Relaxed point defects in CaTiO3 (I4/mcm)

Each is one defect in a periodic cell, named by the atoms that it adds and removes. Nearby atoms may have rearranged, and its site needn't be the most stable one. Unless it was free, the lattice is the bulk crystal's, which may come from another functional.

Ti in place of one O atom (Ca16O47Ti17, charge +6), loosely relaxed in r2SCAN:
80
Lattice="-10.7238 0 0 0 -10.7238 0 -5.3619 -5.3619 7.7776" pbc="T T T"
Ti -8.024 -8.005 0.046
O -1.63 -6.329 0.034
Ti -5.375 -5.375 0.021
Ti -0.033 -5.359 0.016
O -6.299 -3.634 0.012
Ti -7.85 -2.774 0.015
O -6.494 -9.091 0.13
O -9.16 -4.144 0.089
O -1.79 -0.8 0.137
O -6.98 -6.357 0.207
O -1.065 -3.595 0.341
O -10.142 -1.166 1.097
Ti -11.871 -11.997 1.85
O -5.449 -10.883 1.912
Ca -8.006 -10.776 1.927
Ca -3.26 -10.306 1.913
Ca -10.746 -8.018 1.906
Ca -5.401 -7.959 1.857
O -2.743 -7.974 1.896
O -5.204 -5.265 1.947
Ca -2.678 -5.283 1.873
O -8.246 -7.965 1.958
O -10.526 -5.568 1.978
Ca -10.164 -3.288 2.033
O -7.903 -2.711 1.988
Ca -5.286 -2.636 1.995
O -2.781 -2.356 1.957
Ca -8.017 -5.5 2.136
O -11.777 -10.272 2.584
O -11.513 -12.58 3.617
O -4.245 -9.12 3.726
O -6.4 -6.967 3.718
O -12.299 -4.34 3.714
O -6.969 -9.668 3.809
O -6.339 -12.363 3.933
Ti -5.396 -10.729 3.901
O -9.658 -9.193 3.942
Ti -8.035 -8.056 3.869
Ti -2.777 -7.873 3.894
O -11.74 -7.175 3.865
O -3.64 -6.335 3.905
Ti -10.781 -5.477 3.923
Ti -5.365 -5.364 3.854
Ti -13.407 -13.386 3.971
Ti -7.951 -13.431 3.962
O -9.044 -11.787 3.96
O -3.662 -11.722 4.048
Ti -10.581 -10.795 4.05
O -6.874 -4.329 4.033
O -4.22 -3.73 4.035
O -9.132 -6.542 4.133
O -9.486 -3.922 4.056
Ca -5.382 -8.141 5.734
Ca -10.693 -13.56 5.85
O -13.127 -13.361 5.832
O -7.926 -13.303 5.844
Ca -5.372 -13.281 5.807
O -11.124 -10.653 5.768
Ca -7.928 -10.728 5.823
O -13.417 -8.201 5.795
O -7.777 -8.072 5.85
Ca -10.697 -8.042 5.789
O -10.975 -5.341 5.824
Ca -13.4 -5.206 5.784
O -5.464 -10.523 5.856
O -5.229 -5.709 5.873
Ca -8.173 -5.327 5.864
Ca -13.555 -10.778 6.039
Ti -5.377 -15.915 7.583
O -9.685 -12.253 7.62
O -14.976 -12.227 7.553
O -9.098 -9.62 7.649
O -9.699 -6.929 7.621
O -14.52 -14.956 7.747
O -9.262 -14.892 7.656
O -6.395 -14.38 7.685
Ti -8.075 -13.344 7.746
Ti -8.091 -8.068 7.674
O -12.57 -6.364 7.702
Ti -10.862 -5.414 7.73

Ti in place of one O atom (Ca16O47Ti17, charge +3, atomic moments summing to 0.9 μB), loosely relaxed in r2SCAN:
80
Lattice="-10.7238 0 0 0 -10.7238 0 -5.3619 -5.3619 7.7776" pbc="T T T"
O -1.106 -9.15 0.126
O -3.787 -9.683 0.249
O -6.453 -3.772 0.179
O -6.492 -9.235 0.321
O -1.198 -3.815 0.327
O -1.641 -1.107 0.253
O -7.237 -6.463 0.413
O -9.142 -4.563 0.41
Ti -9.045 -6.366 1.315
Ca -7.973 -10.682 1.788
O -8.613 -8.227 1.842
O -10.906 -5.928 1.842
Ca -2.641 -5.291 1.787
O -5.396 -11.07 1.938
O -10.387 -10.721 1.941
Ca -5.287 -7.955 1.88
O -2.681 -7.708 1.941
O -3.032 -2.716 1.938
Ca -10.639 -2.603 1.879
Ca -2.796 -10.836 2.037
O -5.096 -5.26 1.993
Ca -5.308 -2.624 1.952
O -7.944 -2.418 1.992
Ca -11.016 -8.331 2.145
Ca -7.405 -4.726 2.059
O -11.827 -12.298 3.622
O -12.299 -9.618 3.636
O -6.952 -9.565 3.628
O -4.258 -9.143 3.625
O -6.47 -6.892 3.608
O -9.016 -6.334 3.638
O -12.246 -4.268 3.629
O -9.574 -3.787 3.608
Ti -5.361 -10.711 3.813
Ti -8.057 -8.01 3.783
Ti -10.692 -5.375 3.783
Ti -2.671 -2.68 3.813
Ti -8.046 -13.31 3.944
Ti -10.731 -10.733 3.856
Ti -2.692 -8.049 3.857
Ti -5.267 -5.364 3.943
O -3.793 -11.834 4.02
O -6.724 -4.043 3.971
O -6.548 -12.156 4.245
O -9.218 -11.851 4.208
O -9.644 -9.137 4.167
O -11.82 -6.961 4.165
O -3.808 -6.535 4.209
O -4.116 -3.865 4.251
Ca -10.627 -13.356 5.619
Ca -7.967 -10.526 5.609
Ca -5.316 -7.943 5.618
Ca -13.207 -5.283 5.609
Ca -5.54 -13.578 5.847
O -13.023 -13.335 5.819
O -5.298 -10.339 5.819
O -7.773 -7.967 5.782
Ca -8.087 -5.404 5.782
O -10.648 -5.093 5.782
O -8.203 -13.756 5.865
Ca -13.472 -10.787 5.881
O -11.12 -10.785 5.862
O -13.462 -8.435 5.862
Ca -10.868 -8.186 5.924
O -5.715 -5.522 5.864
O -14.545 -15.032 7.361
O -6.987 -11.865 7.361
O -9.156 -9.691 7.499
O -12.372 -6.475 7.501
Ti -13.336 -13.605 7.617
Ti -5.563 -10.652 7.617
O -9.681 -6.999 7.561
Ti -8.085 -13.426 7.735
O -9.777 -12.397 7.68
Ti -10.675 -10.726 7.694
Ti -13.41 -7.991 7.695
Ti -8.048 -7.986 7.712
O -15.08 -7.098 7.68
Ti -10.668 -5.365 7.712
Ti -5.387 -5.401 7.734

Ti in place of one O atom (Ca16O47Ti17, charge +5, atomic moments summing to 0.9 μB), loosely relaxed in r2SCAN:
80
Lattice="-10.7238 0 0 0 -10.7238 0 -5.3619 -5.3619 7.7776" pbc="T T T"
Ti -7.995 -8.013 0.022
Ti -2.679 -7.968 0.043
Ti -5.29 -5.415 0.026
Ti -7.746 -2.779 0.023
O -3.864 -9.56 0.07
O -6.217 -3.684 0.084
O -1.901 -0.801 0.137
O -9.087 -4.117 0.183
O -6.545 -9.155 0.283
O -1.017 -9.017 0.305
O -6.918 -6.418 0.254
O -0.992 -3.49 0.429
O -10.252 -0.965 1.219
Ti -1.284 -1.933 1.423
Ca -8.027 -10.763 1.834
Ca -5.282 -7.946 1.839
O -5.34 -11.052 1.913
O -8.395 -8.001 1.911
O -2.784 -7.75 1.921
O -4.972 -5.372 1.923
Ca -2.584 -5.261 1.861
O -3.06 -2.608 1.891
Ca -3.032 -10.425 2.04
O -10.551 -5.502 1.979
O -7.826 -2.487 1.956
Ca -10.764 -7.915 2.11
Ca -8.044 -5.577 2.109
Ca -9.942 -3.158 2.105
Ca -5.391 -2.735 2.155
O -11.778 -12.352 3.341
O -12.165 -9.591 3.467
O -6.476 -6.955 3.599
O -6.95 -9.689 3.652
O -4.256 -9.14 3.656
O -6.805 -4.265 3.675
O -12.246 -4.209 3.676
Ti -8.033 -8.092 3.827
Ti -5.325 -5.392 3.85
Ti -13.432 -13.356 3.939
Ti -5.37 -10.7 3.862
O -9.586 -9.323 3.945
Ti -13.403 -8.023 3.928
Ti -7.891 -13.408 4.043
Ti -10.766 -10.776 3.997
O -11.846 -6.93 3.991
Ti -10.742 -5.371 3.951
O -9.389 -3.97 4.036
O -6.366 -12.31 4.133
O -9.186 -11.985 4.057
O -3.709 -11.757 4.067
O -9.215 -6.624 4.129
O -3.798 -6.525 4.176
O -4.197 -3.808 4.16
Ca -5.332 -8.022 5.577
Ca -10.654 -13.446 5.749
Ca -7.907 -10.706 5.692
Ca -10.791 -8.156 5.683
Ca -13.317 -5.185 5.697
O -13.039 -13.322 5.812
O -11.112 -10.789 5.763
O -13.331 -8.355 5.822
O -7.692 -8.149 5.758
Ca -8.176 -5.338 5.826
O -10.912 -5.082 5.843
O -7.775 -13.631 5.905
Ca -5.334 -13.371 5.919
O -5.409 -10.351 5.855
O -5.633 -5.575 5.871
Ca -13.507 -10.771 6.006
O -9.752 -6.939 7.343
O -14.558 -14.929 7.493
O -9.639 -12.327 7.512
O -14.924 -12.148 7.512
O -9.08 -9.734 7.464
Ti -8.287 -8.058 7.543
Ti -5.433 -15.88 7.643
O -12.535 -6.365 7.59
O -6.938 -11.677 7.702
Ti -10.797 -5.367 7.748
Ti -16.053 -10.683 7.757

Ti in place of one Ca atom (Ca15O48Ti17, charge +2), loosely relaxed in r2SCAN:
80
Lattice="-10.7238 0 0 0 -10.7238 0 -5.3619 -5.3619 7.7776" pbc="T T T"
Ti -5.393 -10.732 0.038
Ti -2.688 -2.716 0.04
Ti -10.701 -0.077 0.049
O -6.439 -9.133 0.132
Ti -8.101 -8.057 0.105
Ti -2.757 -8.022 0.051
Ti -10.735 -5.422 0.103
Ti -5.398 -5.4 0.063
O -1.091 -3.755 0.131
Ti -8.08 -2.722 0.065
O -9.117 -9.638 0.229
O -1.597 -6.432 0.228
O -3.805 -4.249 0.237
O -6.931 -1.121 0.238
O -6.531 -3.851 0.299
O -1.065 -9.107 0.626
Ca -2.727 -10.767 1.749
Ca -7.998 -5.314 1.784
Ca -5.26 -2.586 1.815
O -10.653 -11.155 1.925
O -5.045 -10.698 1.923
O -3.116 -7.969 1.923
O -7.883 -7.655 1.928
O -5.355 -5.759 1.921
O -10.335 -5.2 1.927
O -8.441 -2.672 1.921
O -2.657 -2.364 1.924
Ca -8.147 -10.861 2.037
Ca -2.819 -5.465 2.034
Ca -5.488 -8.169 2.089
Ca -10.844 -2.809 2.089
Ti -11.212 -8.534 2.367
O -11.769 -7.046 3.35
O -12.291 -9.608 3.445
O -9.726 -9.088 3.353
O -6.464 -12.338 3.589
O -6.928 -9.585 3.575
O -12.268 -4.246 3.572
O -4.298 -3.782 3.596
O -7.012 -4.33 3.655
Ti -5.418 -10.771 3.93
Ti -8.003 -8.005 3.902
Ti -10.681 -5.321 3.902
Ti -2.727 -2.743 3.93
Ti -8.001 -13.442 3.962
Ti -10.665 -10.884 3.986
Ti -2.84 -7.985 3.987
Ti -5.398 -5.321 3.962
O -3.824 -11.866 4.135
O -9.052 -11.765 4.121
O -3.724 -6.371 4.119
O -11.816 -12.309 4.15
O -4.266 -9.134 4.151
O -6.447 -6.96 4.187
O -9.189 -6.508 4.16
O -9.641 -3.765 4.19
O -10.744 -10.296 5.745
O -12.974 -8.053 5.745
O -13.438 -13.766 5.794
O -7.607 -13.471 5.829
Ca -5.246 -13.294 5.75
O -5.729 -10.761 5.792
Ca -13.34 -10.657 5.761
O -8.115 -8.41 5.779
Ca -10.615 -7.939 5.789
O -11.098 -5.437 5.776
Ca -7.963 -5.281 5.761
O -5.435 -4.93 5.83
Ca -10.901 -13.542 5.983
Ca -5.494 -8.223 5.982
Ca -8.093 -10.779 6.057
Ca -13.464 -5.41 6.057
O -9.548 -12.236 7.375
O -14.529 -9.576 7.445
O -14.918 -6.867 7.377
O -9.11 -14.972 7.518
O -12.258 -11.846 7.451
O -6.933 -6.43 7.525
O -14.944 -12.261 7.572
O -9.616 -6.933 7.613
